Relaxed structures from a DFT study of these cases:
- Ti on In's site near the interface of amorphous Al2O3 on amorphous In3GaZn2O8
- Ti on In's site with added H near the interface of amorphous Al2O3 on amorphous In3GaZn2O8

They can include metastable forms and reference structures, such as a clean host or a free molecule. Learned potentials proposed many of the starting structures, and made any amorphous part.

A periodic cell (Al52Ga10HIn29O158TiZn20, charge +2), relaxed in r2SCAN:
271
Lattice="11 0 0 0 11 0 0 0 26.1985" pbc="T T T"
O 0.362 10.12 0.208
In 8.298 3.506 0.319
O 7.536 9.456 0.26
In 2.542 3.76 0.603
O 5.575 7.118 0.611
Zn 6.892 0.206 0.821
Zn 3.569 0.366 0.77
O 9.25 5.181 1.001
Ga 5.74 5.233 1.052
In 3.502 7.453 1.105
In 9.405 9.153 1.098
O 5.971 3.187 1.154
O 1.355 7.769 1.189
O 3.857 5.21 1.421
In 0.1 6.074 1.409
Zn 0.049 2.494 1.571
O 9.187 2.253 1.699
O 3.288 9.696 1.735
O 3.297 2.063 1.914
Zn 1.349 9.746 1.95
O 1.05 4.008 2.284
O 9.432 7.514 2.422
O 5.834 0.111 2.466
O 0.858 0.842 2.536
O 8.842 10.556 2.582
Zn 8.449 5.746 2.676
In 5.326 2.135 2.792
O 6.522 5.616 2.782
O 3.98 7.272 3.175
Zn 4.104 5.179 3.405
Ga 10.333 0.168 3.461
Ga 2.322 1.584 3.455
Zn 8.865 2.777 3.498
O 0.571 6.544 3.634
O 0.223 9.489 3.624
In 4.305 9.499 3.555
O 7.168 2.004 3.929
O 9.43 4.543 4.02
Ga 10.194 7.764 4.114
In 7.268 10.722 4.134
O 4.681 3.52 4.233
O 3.496 0.389 4.284
In 0.633 4.463 4.316
Zn 2.328 7.142 4.253
O 6.148 8.948 4.266
O 10.048 1.548 4.603
In 6.382 6.899 4.567
O 2.65 5.316 4.84
O 1.76 2.595 4.901
O 8.532 7.152 5.027
O 2.958 8.73 5.204
Zn 1.197 9.528 5.32
In 6.322 2.912 5.608
O 8.79 10.213 5.618
O 6.826 5.017 5.727
O 6.279 0.549 5.925
O 10.855 8.141 5.91
Zn 4.252 0.573 6.034
In 8.941 5.056 6.044
In 3.147 3.877 6.154
O 0.086 4.838 6.335
O 5.179 6.964 6.328
In 9.171 1.102 6.454
Zn 1.192 1.576 6.515
O 4.545 2.426 6.675
O 8.14 2.981 6.777
In 8.87 8.431 6.804
O 1.332 10.646 6.841
Zn 0.393 6.583 7.044
In 3.86 8.285 7.091
Zn 5.825 5.475 7.358
O 10.671 1.757 7.65
O 4.313 10.342 7.621
O 2.114 2.866 7.724
O 9.361 6.473 7.67
O 1.796 7.775 7.889
In 6.428 10.793 7.871
O 7.162 8.792 7.959
O 4.147 4.763 8.175
Ga 0.935 9.486 8.171
O 8.304 0.583 8.358
In 3.98 2.61 8.736
O 10.176 9.217 8.789
In 7.724 2.763 8.857
O 5.9 1.673 9.016
O 6.797 4.889 9.002
In 0.388 3.062 9.067
Zn 8.677 5.563 9.232
O 4.392 8.119 9.247
O 9.427 3.809 9.669
In 6.546 7.988 9.747
Zn 2.25 7.561 9.84
O 1.789 9.706 9.824
In 3.905 10.177 9.79
In 9.401 0.078 10.02
O 3.239 1.123 10.036
In 4.773 5.271 10.136
O 6.097 10.077 10.221
Ga 10.123 8.058 10.318
O 1.861 3.788 10.37
O 8.471 7.181 10.387
O 10.845 1.44 10.469
O 0.505 6.912 10.582
Zn 1.469 0.481 10.675
H 6.672 10.716 10.668
O 4.603 3.316 10.791
O 7.925 1.581 10.889
Zn 5.975 1.942 11.059
O 3.226 6.497 11.173
O 5.89 6.623 11.278
O 9.849 9.537 11.475
Ga 2.947 2.775 11.597
In 9.267 2.867 11.825
In 1.407 5.348 11.83
O 3.629 9.425 11.956
Zn 7.834 6.338 12.114
Ti 4.409 7.671 12.3
O 2.103 1.278 12.36
O 10.863 3.963 12.38
O 7.917 4.473 12.507
O 5.298 1.231 12.726
O 2.864 4.125 12.846
O 5.976 8.573 12.795
Zn 5.434 10.39 13.014
O 9.999 1.384 13.317
Ga 9.873 9.004 13.261
O 8.602 7.639 13.384
Ga 0.809 1.462 13.629
In 2.336 9.539 13.574
O 0.597 8.371 13.664
O 0.85 5.695 13.94
O 3.657 7.428 13.867
Al 10.943 4.221 14.105
O 5.678 3.91 14.197
Al 7.541 4.217 14.226
Ga 5.881 2.078 14.253
Zn 3.859 4.528 14.338
O 7.691 2.414 14.47
In 7.104 8.451 14.613
O 1.258 10.959 14.596
O 0.915 2.905 14.745
O 6.374 10.428 14.728
O 9.395 9.914 14.81
O 9.401 4.525 14.904
Al 0.686 7.091 14.908
In 9.126 1.075 15.234
O 7.259 5.728 15.297
O 3.029 9.327 15.562
O 10.155 7.248 15.803
O 5.234 1.558 15.943
O 4.045 5.761 15.893
Al 8.951 5.931 15.919
Al 3.654 7.614 15.855
O 5.599 7.674 15.954
O 1.925 6.876 16.104
Al 6.147 0.06 16.341
O 2.989 3.524 16.285
Al 9.739 8.956 16.303
Al 1.828 10.493 16.274
Al 5.77 5.835 16.384
Al 1.214 2.643 16.517
O 8.057 8.469 16.625
O 10.373 2.063 16.697
Al 2.346 5.188 16.674
O 7.832 0.385 16.817
O 2.047 1.128 16.857
O 0.278 9.683 16.922
Al 4.514 2.867 16.963
O 0.614 4.328 17.029
O 5.738 4.164 17.198
O 5.469 9.829 17.399
Al 9.766 3.557 17.451
O 8.861 5.122 17.476
Al 6.525 8.265 17.506
O 3.811 7.757 17.831
O 8.03 2.86 17.87
O 6.611 6.399 17.959
Al 7.255 4.435 18.12
O 2.581 10.221 18.139
Al 7.909 1.206 18.382
O 4.184 2.021 18.449
O 2.518 5.321 18.422
Al 4.08 9.391 18.379
Al 2.516 1.116 18.7
Al 0.811 9.607 18.667
O 1.408 2.578 18.769
Al 2.698 6.964 18.956
Al 1.099 4.38 19.093
O 6.45 0.582 19.178
O 10.182 3.494 19.23
O 1.312 7.994 19.161
O 6.81 8.544 19.254
O 10.139 9.095 19.285
O 9.329 0.871 19.387
O 0.812 0.21 19.536
Al 10.883 1.845 19.543
O 0.017 5.748 19.482
Al 7.201 6.809 19.697
O 7.493 4.747 19.871
Al 10.651 7.441 19.935
Al 5.045 1.531 19.956
Al 9.418 5.045 20.028
O 8.908 6.817 20.056
O 4.512 9.354 20.151
Al 6.364 9.983 20.321
Al 9.457 10.342 20.29
O 3.34 0.848 20.38
O 3.434 6.783 20.537
O 5.886 2.837 20.937
O 1.847 4.304 20.873
O 5.919 6.396 20.87
O 7.954 10.212 21.102
O 0.44 1.905 21.268
Al 6.097 4.644 21.312
Al 4.815 7.762 21.312
O 5.54 0.361 21.407
Al 0.944 0.192 21.469
Al 3.769 10.464 21.508
Al 2.94 5.495 21.627
O 0.142 7.429 21.644
O 2.055 9.82 21.551
O 9.775 4.665 21.724
O 10.406 10.403 21.747
O 6.159 8.781 21.967
Al 1.386 3.094 22.079
O 4.353 4.569 22.192
Al 6.434 1.695 22.267
Al 1.692 8.157 22.408
Al 0.14 5.765 22.572
O 3.622 8.293 22.586
O 8.124 2.166 22.678
Al 7.557 9.518 22.678
O 7.156 4.792 22.814
O 1.92 6.32 22.793
Al 8.719 3.896 22.915
O 2.776 2.389 22.968
O 0.694 4.066 23.313
O 3.952 10.897 23.325
O 0.992 0.422 23.442
Al 10.461 9.992 23.449
Al 4.126 3.398 23.508
O 8.992 8.87 23.488
O 7.026 0.008 23.632
O 5.568 2.369 23.681
Al 2.627 0.869 23.89
O 0.748 8.803 23.883
O 10.084 5.941 23.975
O 5.016 6.421 24.046
Al 8.373 1.269 24.238
Al 6.555 5.725 24.226
Al 4.125 7.871 24.212
Al 5.375 10.756 24.38
Al 9.29 7.375 24.48
O 9.798 0.292 24.577
O 9.29 3.452 24.556
O 7.574 7.071 24.838
O 5.37 9.053 24.826
Al 10.988 4.048 24.91
O 3.994 3.391 25.286
Al 0.483 0.691 25.361
O 2.809 8.033 25.358
O 2.307 0.724 25.573
Al 5.666 2.585 25.597
O 6.57 4.564 25.565
Al 1.018 8.438 25.649
O 7.429 1.755 25.659
O 5.16 0.746 25.844
O 0.385 2.439 25.813
Al 6.549 8.167 25.822
O 10.254 7.824 25.88
O 1.032 5.023 25.979

A periodic cell (Al52Ga10HIn29O158TiZn20, charge +2), relaxed in r2SCAN:
271
Lattice="11 0 0 0 11 0 0 0 26.1985" pbc="T T T"
O 0.329 10.073 0.216
O 7.533 9.478 0.255
In 8.251 3.522 0.382
In 2.552 3.765 0.632
O 5.552 7.156 0.629
Zn 6.911 0.235 0.809
Zn 3.585 0.351 0.772
O 9.216 5.191 1.019
Ga 5.731 5.269 1.052
In 3.48 7.463 1.11
In 9.394 9.128 1.074
O 5.971 3.205 1.157
O 1.328 7.741 1.175
O 3.851 5.226 1.428
In 0.079 6.05 1.404
Zn 0.053 2.465 1.605
O 9.191 2.249 1.708
O 3.272 9.686 1.744
O 3.292 2.054 1.914
Zn 1.337 9.721 1.955
O 1.04 4.008 2.282
O 5.833 0.124 2.447
O 9.431 7.514 2.414
O 0.86 0.822 2.542
O 8.841 10.539 2.573
Zn 8.437 5.758 2.703
In 5.324 2.142 2.792
O 6.506 5.632 2.783
O 3.959 7.275 3.183
Zn 4.112 5.194 3.418
Ga 10.324 0.146 3.464
Ga 2.324 1.569 3.459
Zn 8.868 2.77 3.513
O 0.56 6.539 3.632
O 0.226 9.477 3.629
In 4.291 9.493 3.563
O 7.164 2.008 3.928
O 9.424 4.541 4.021
Ga 10.187 7.766 4.111
In 7.261 10.727 4.123
O 4.677 3.525 4.232
O 3.502 0.386 4.291
In 0.63 4.466 4.321
Zn 2.31 7.144 4.261
O 6.142 8.955 4.251
O 10.047 1.536 4.597
In 6.38 6.911 4.571
O 2.647 5.32 4.847
O 1.758 2.597 4.89
O 8.522 7.156 5.02
O 2.941 8.733 5.213
Zn 1.179 9.53 5.344
In 6.314 2.905 5.615
O 8.79 10.212 5.605
O 6.818 5.016 5.72
O 6.285 0.549 5.927
O 10.836 8.144 5.904
Zn 4.257 0.558 6.045
In 8.932 5.052 6.045
In 3.147 3.873 6.149
O 0.073 4.852 6.33
O 5.192 6.984 6.33
In 9.163 1.099 6.451
Zn 1.187 1.587 6.507
O 4.532 2.416 6.671
O 8.129 2.985 6.776
In 8.86 8.446 6.811
O 1.305 10.659 6.858
Zn 0.378 6.593 7.039
In 3.844 8.28 7.095
Zn 5.82 5.48 7.346
O 10.654 1.842 7.594
O 4.319 10.33 7.636
O 2.113 2.87 7.724
O 9.339 6.489 7.66
O 1.769 7.777 7.878
In 6.426 10.833 7.897
O 7.159 8.846 7.985
O 4.161 4.762 8.176
Ga 0.937 9.495 8.197
O 8.323 0.591 8.36
In 3.968 2.61 8.737
O 10.178 9.209 8.797
In 7.754 2.777 8.864
O 5.909 1.677 8.964
O 6.812 4.878 8.998
In 0.383 3.049 9.072
Zn 8.669 5.593 9.223
O 4.325 8.042 9.226
O 9.448 3.852 9.681
Zn 2.256 7.535 9.815
In 6.482 8.118 9.771
O 1.83 9.694 9.833
In 3.959 10.157 9.821
In 9.303 0.068 10.089
O 3.251 1.12 10.064
In 4.87 5.23 10.124
Ga 10.136 8.054 10.313
O 10.823 1.404 10.438
O 1.869 3.714 10.391
O 8.453 7.214 10.389
O 5.997 10.075 10.517
Zn 1.454 0.47 10.649
O 0.514 6.893 10.587
O 4.646 3.283 10.768
O 7.945 1.643 10.862
Zn 5.968 1.732 10.964
O 3.208 6.427 11.182
O 5.882 6.663 11.287
O 9.878 9.536 11.483
Ga 3.012 2.696 11.598
In 9.274 2.867 11.834
In 1.411 5.272 11.816
O 3.653 9.322 12.005
Zn 7.948 6.279 12.075
Ti 4.298 7.548 12.27
O 2.105 1.196 12.374
O 10.868 3.931 12.412
H 6.79 8.259 12.388
O 7.951 4.476 12.54
O 5.24 1.26 12.691
Zn 5.633 10.415 12.659
O 2.878 4.055 12.851
O 6.009 8.491 12.908
O 9.995 1.348 13.311
O 8.527 7.733 13.312
Ga 9.902 9.019 13.267
Ga 0.805 1.458 13.626
In 2.353 9.639 13.566
O 0.624 8.399 13.666
O 0.853 5.699 13.922
O 3.695 7.342 13.877
Al 10.962 4.219 14.134
Ga 5.868 2.071 14.206
O 5.685 3.917 14.208
Al 7.535 4.21 14.249
Zn 3.857 4.51 14.349
O 7.686 2.405 14.442
O 6.364 10.472 14.622
O 1.228 10.968 14.632
O 0.93 2.893 14.746
In 7.187 8.549 14.741
O 9.372 9.881 14.835
O 9.421 4.496 14.946
Al 0.708 7.101 14.889
In 9.121 1.078 15.229
O 7.289 5.723 15.317
O 3.036 9.318 15.54
O 10.153 7.246 15.77
O 5.218 1.568 15.908
O 4.06 5.764 15.915
Al 8.973 5.91 15.946
Al 3.668 7.61 15.86
O 5.629 7.682 15.961
O 1.933 6.874 16.097
Al 6.123 0.067 16.267
O 3 3.53 16.28
Al 9.774 8.944 16.339
Al 1.848 10.49 16.287
Al 5.787 5.838 16.387
Al 1.23 2.639 16.519
O 10.384 2.05 16.69
Al 2.356 5.19 16.679
O 8.092 8.477 16.707
O 7.803 0.388 16.78
O 2.074 1.13 16.858
O 0.304 9.672 16.929
Al 4.526 2.868 16.954
O 0.622 4.33 17.005
O 5.752 4.163 17.194
Al 9.772 3.548 17.432
O 5.478 9.84 17.367
O 8.875 5.124 17.509
Al 6.522 8.263 17.536
O 8.036 2.856 17.85
O 3.823 7.765 17.833
O 6.611 6.401 17.968
Al 7.257 4.427 18.128
O 2.595 10.223 18.134
Al 7.9 1.198 18.357
O 4.203 2.033 18.448
O 2.521 5.326 18.426
Al 4.098 9.404 18.373
Al 2.534 1.132 18.7
Al 0.829 9.612 18.677
O 1.417 2.587 18.755
Al 2.709 6.969 18.962
Al 1.099 4.384 19.095
O 6.451 0.587 19.173
O 10.194 3.491 19.204
O 1.322 7.999 19.166
O 6.788 8.545 19.274
O 10.144 9.098 19.269
O 9.331 0.864 19.353
O 0.017 5.76 19.445
O 0.821 0.216 19.527
Al 10.884 1.844 19.527
Al 7.195 6.806 19.71
O 7.49 4.753 19.872
Al 10.649 7.444 19.922
Al 5.061 1.553 19.968
Al 9.419 5.047 19.983
O 8.907 6.821 20.039
O 4.506 9.37 20.148
Al 6.356 10.003 20.325
Al 9.451 10.344 20.273
O 3.34 0.875 20.378
O 3.428 6.787 20.55
O 1.83 4.315 20.885
O 5.916 6.403 20.887
O 5.894 2.849 20.961
O 7.951 10.224 21.091
O 0.439 1.908 21.255
Al 6.104 4.648 21.335
Al 4.81 7.773 21.323
O 5.542 0.383 21.398
Al 0.943 0.197 21.464
O 2.058 9.829 21.542
Al 3.771 10.493 21.495
Al 2.924 5.505 21.646
O 0.129 7.44 21.632
O 9.814 4.647 21.656
O 10.402 10.408 21.731
O 6.143 8.81 21.98
Al 1.358 3.103 22.084
O 4.341 4.582 22.209
Al 6.475 1.696 22.304
Al 1.677 8.164 22.402
Al 0.092 5.768 22.549
O 3.599 8.284 22.591
O 8.142 2.276 22.688
Al 7.535 9.578 22.682
O 7.16 4.849 22.833
O 1.871 6.312 22.805
O 2.746 2.409 22.994
Al 8.779 4.056 22.969
O 0.634 4.054 23.329
O 3.953 10.916 23.306
O 0.987 0.423 23.429
Al 10.434 10.008 23.436
Al 4.114 3.405 23.517
O 8.962 8.904 23.487
O 7.009 0.087 23.59
O 5.56 2.392 23.691
O 9.832 5.895 23.813
Al 2.62 0.863 23.884
O 0.722 8.811 23.871
O 4.979 6.439 24.074
Al 6.525 5.761 24.237
Al 4.108 7.902 24.221
Al 8.488 1.466 24.262
Al 9.226 7.382 24.44
Al 5.38 10.798 24.363
O 9.806 0.32 24.577
O 9.312 3.358 24.596
O 7.525 7.114 24.85
O 5.349 9.094 24.828
Al 0.037 3.873 24.954
O 3.979 3.394 25.299
Al 0.497 0.619 25.371
O 2.785 8.039 25.359
O 2.315 0.623 25.561
Al 5.659 2.594 25.596
O 6.562 4.6 25.576
Al 0.994 8.411 25.634
O 7.428 1.785 25.665
O 5.158 0.767 25.842
O 10.239 7.768 25.828
Al 6.517 8.207 25.833
O 0.437 2.351 25.853
O 0.99 4.968 25.969

A periodic cell (Al52Ga10HIn29O158TiZn20, charge +2), relaxed in r2SCAN:
271
Lattice="11 0 0 0 11 0 0 0 26.1985" pbc="T T T"
O 0.357 10.126 0.211
In 8.294 3.513 0.317
O 7.534 9.462 0.258
In 2.542 3.778 0.595
O 5.576 7.124 0.602
Zn 6.883 0.211 0.819
Zn 3.563 0.383 0.771
Ga 5.74 5.242 1.045
O 9.253 5.189 0.994
In 3.506 7.467 1.099
In 9.401 9.158 1.098
O 5.972 3.2 1.15
O 1.357 7.78 1.192
O 3.859 5.226 1.415
In 0.101 6.087 1.418
Zn 0.051 2.525 1.561
O 9.194 2.26 1.691
O 3.288 9.71 1.729
O 3.299 2.086 1.905
Zn 1.351 9.748 1.954
O 1.05 4.033 2.286
O 9.425 7.53 2.434
O 5.833 0.127 2.464
O 0.867 0.864 2.511
O 8.845 10.561 2.581
Zn 8.453 5.753 2.669
In 5.323 2.153 2.791
O 6.525 5.633 2.775
O 3.979 7.293 3.167
Ga 10.346 0.19 3.427
Ga 2.322 1.604 3.44
Zn 4.114 5.212 3.4
Zn 8.871 2.798 3.488
In 4.313 9.52 3.544
O 0.562 6.569 3.64
O 0.232 9.516 3.637
O 7.17 2.036 3.902
O 9.43 4.562 4.017
Ga 10.183 7.79 4.13
In 7.282 10.744 4.128
O 4.682 3.549 4.227
Zn 2.32 7.171 4.237
O 3.502 0.415 4.267
In 0.634 4.483 4.317
O 6.154 8.971 4.261
O 10.037 1.549 4.58
In 6.41 6.921 4.556
O 2.652 5.347 4.832
O 1.766 2.606 4.891
O 8.533 7.181 5.052
O 2.954 8.756 5.191
Zn 1.191 9.555 5.353
In 6.348 2.934 5.598
O 6.837 5.031 5.726
O 8.752 10.222 5.674
O 6.297 0.593 5.889
O 10.845 8.176 5.92
Zn 4.281 0.614 6.001
In 3.169 3.887 6.109
In 8.945 5.062 6.051
O 0.083 4.862 6.325
O 5.232 6.995 6.319
In 9.214 1.119 6.452
Zn 1.258 1.578 6.533
O 4.566 2.458 6.663
O 8.158 2.991 6.77
In 8.864 8.449 6.863
O 1.36 10.646 6.899
Zn 0.381 6.605 7.017
In 3.892 8.302 7.051
Zn 5.838 5.495 7.357
O 4.379 10.349 7.541
O 10.709 1.856 7.581
O 2.145 2.918 7.708
O 9.359 6.49 7.674
In 6.5 10.84 7.821
O 1.812 7.763 7.854
O 7.192 8.868 8.102
O 4.185 4.813 8.213
Ga 0.97 9.468 8.225
O 8.37 0.61 8.364
In 3.999 2.66 8.723
O 10.216 9.199 8.816
O 5.922 1.655 8.931
In 7.77 2.772 8.861
O 6.841 4.848 8.996
In 0.399 3.083 9.062
Zn 8.673 5.608 9.249
O 4.349 8.121 9.214
O 9.461 3.859 9.67
Zn 2.389 7.296 9.667
In 4.014 10.246 9.662
O 1.868 9.741 9.85
In 6.505 8.199 9.938
O 3.249 1.144 9.989
In 9.328 0.07 10.107
In 4.957 5.194 10.166
Ga 10.175 8.041 10.334
O 10.824 1.433 10.422
O 1.881 3.743 10.384
O 8.486 7.22 10.412
Zn 1.473 0.548 10.613
O 0.596 6.914 10.57
O 5.951 10.162 10.573
O 4.671 3.247 10.774
O 7.957 1.638 10.862
Zn 5.974 1.67 10.942
O 3.278 6.364 11.134
H 2.487 9.168 11.191
O 5.915 6.636 11.332
O 9.899 9.527 11.499
Ga 3.019 2.739 11.596
In 9.267 2.901 11.819
In 1.43 5.299 11.835
O 3.236 9.166 11.867
Zn 7.863 6.343 12.113
O 2.118 1.249 12.341
O 10.862 3.972 12.391
Ti 4.315 7.502 12.352
O 7.924 4.496 12.522
O 5.258 1.246 12.696
Zn 5.78 10.44 12.677
O 2.891 4.082 12.853
O 5.698 8.56 12.899
O 10.008 1.38 13.298
Ga 9.86 9.017 13.288
O 8.509 7.723 13.359
Ga 0.822 1.447 13.606
O 0.565 8.349 13.71
In 2.317 9.499 13.695
O 3.526 7.329 13.91
O 0.869 5.67 13.963
Al 10.939 4.21 14.119
Ga 5.866 2.07 14.209
O 5.664 3.911 14.219
Al 7.523 4.213 14.23
O 7.681 2.41 14.441
Zn 3.82 4.459 14.397
In 7.023 8.453 14.616
O 6.461 10.474 14.615
O 1.275 10.976 14.635
O 0.914 2.886 14.736
O 9.431 9.934 14.833
O 9.397 4.518 14.915
Al 0.671 7.058 14.938
In 9.116 1.074 15.214
O 7.249 5.721 15.305
O 3.02 9.302 15.631
O 10.125 7.236 15.808
O 5.229 1.539 15.91
O 4.024 5.738 15.939
Al 8.934 5.915 15.936
Al 3.623 7.575 15.904
O 5.568 7.651 15.956
O 1.893 6.855 16.157
Al 6.161 0.042 16.258
O 2.989 3.502 16.281
Al 9.726 8.954 16.31
Al 1.815 10.493 16.324
Al 5.758 5.81 16.393
Al 1.196 2.627 16.505
O 8.032 8.474 16.609
O 10.364 2.056 16.689
Al 2.332 5.163 16.703
O 7.822 0.378 16.801
O 2.032 1.129 16.892
O 0.269 9.669 16.948
Al 4.518 2.832 16.956
O 0.616 4.306 17.038
O 5.734 4.139 17.205
O 5.467 9.829 17.348
Al 9.754 3.536 17.463
O 8.852 5.103 17.489
Al 6.513 8.257 17.502
O 8.021 2.838 17.877
O 3.811 7.753 17.852
O 6.602 6.389 17.957
Al 7.246 4.411 18.13
O 2.575 10.217 18.161
Al 7.894 1.18 18.375
O 2.513 5.307 18.448
Al 4.089 9.4 18.367
O 4.183 2.001 18.45
Al 2.507 1.118 18.726
Al 0.803 9.597 18.693
O 1.401 2.574 18.812
Al 2.693 6.957 18.97
Al 1.093 4.369 19.118
O 6.443 0.56 19.188
O 10.167 3.482 19.241
O 1.304 7.982 19.178
O 6.796 8.539 19.246
O 10.13 9.084 19.303
O 9.318 0.858 19.385
O 0.004 5.737 19.487
O 0.8 0.203 19.555
Al 10.87 1.837 19.561
Al 7.19 6.804 19.692
O 7.484 4.735 19.877
Al 10.64 7.429 19.944
Al 5.04 1.517 19.961
Al 9.406 5.037 20.034
O 8.895 6.808 20.057
O 4.51 9.355 20.145
Al 6.358 9.976 20.327
Al 9.45 10.337 20.299
O 3.335 0.846 20.396
O 3.428 6.78 20.551
O 5.879 2.828 20.937
O 1.834 4.309 20.894
O 5.911 6.389 20.866
O 7.948 10.202 21.108
O 0.422 1.902 21.289
Al 6.09 4.638 21.31
Al 4.812 7.757 21.313
O 5.535 0.352 21.417
Al 0.933 0.19 21.484
Al 3.76 10.451 21.517
Al 2.936 5.494 21.641
O 2.041 9.816 21.555
O 9.766 4.667 21.733
O 0.133 7.419 21.653
O 10.394 10.403 21.76
O 6.158 8.771 21.967
Al 1.375 3.09 22.091
O 4.349 4.562 22.194
Al 6.428 1.688 22.267
Al 1.684 8.157 22.412
Al 0.141 5.762 22.578
O 3.62 8.311 22.582
O 8.118 2.16 22.679
Al 7.553 9.51 22.684
O 7.148 4.788 22.81
O 1.921 6.327 22.805
Al 8.707 3.887 22.914
O 2.768 2.386 22.973
O 0.693 4.073 23.32
O 3.942 10.897 23.333
O 0.984 0.418 23.451
Al 4.122 3.39 23.506
O 8.989 8.867 23.498
Al 10.454 9.994 23.462
O 7.023 0.003 23.637
O 5.563 2.362 23.681
Al 2.618 0.869 23.897
O 0.74 8.802 23.887
O 10.1 5.939 23.995
O 5.015 6.434 24.028
Al 8.363 1.263 24.24
Al 6.549 5.73 24.218
Al 4.123 7.883 24.207
Al 5.369 10.764 24.382
Al 9.293 7.373 24.488
O 9.791 0.296 24.587
O 9.28 3.464 24.556
O 7.574 7.07 24.834
O 5.371 9.059 24.824
Al 10.972 4.081 24.912
O 3.994 3.399 25.282
Al 0.473 0.705 25.37
O 2.808 8.043 25.355
O 2.297 0.738 25.58
Al 5.664 2.593 25.596
O 6.565 4.571 25.556
O 7.423 1.759 25.659
Al 1.017 8.444 25.653
O 5.154 0.754 25.845
O 0.377 2.459 25.806
Al 6.551 8.173 25.816
O 10.253 7.827 25.888
O 1.032 5.041 25.982
